Relaxed crystal structures

Ta3Te2 (P-3m1), relaxed in r2SCAN+D4:
{"group": "P-3m1", "cell": {"a": 3.328, "c": 12.045}, "sites": [["Ta", "1a", 0, 0, 0], ["Ta", "2d", "1/3", "2/3", 0.1774], ["Te", "2d", "1/3", "2/3", 0.6554]]}

Ta3Te2 (P-4m2), relaxed in r2SCAN+D4:
{"group": "P-4m2", "cell": {"a": 3.259, "c": 11.446}, "sites": [["Ta", "1a", 0, 0, 0], ["Ta", "2f", 0.5, 0.5, 0.141], ["Te", "2g", 0, 0.5, 0.345]]}

ZrTe5 (Cmcm), no spin, relaxed in r2SCAN+D4:
{"group": "Cmcm", "cell": {"a": 4.031, "b": 14.94, "c": 13.702}, "sites": [["Zr", "4c", 0, 0.1819, 0.25], ["Te", "4c", 0, 0.8306, 0.25], ["Te", "8f", 0, 0.2878, 0.0657], ["Te", "8f", 0, 0.4311, 0.6497]]}
